Relaxed crystal structures

PtS (R-3m), relaxed in r2SCAN+rVV10:
{"group": "R-3m", "cell": {"a": 3.598, "c": 18.898}, "sites": [["Pt", "6c", 0, 0, 0.1216], ["S", "6c", 0, 0, 0.4007]]}
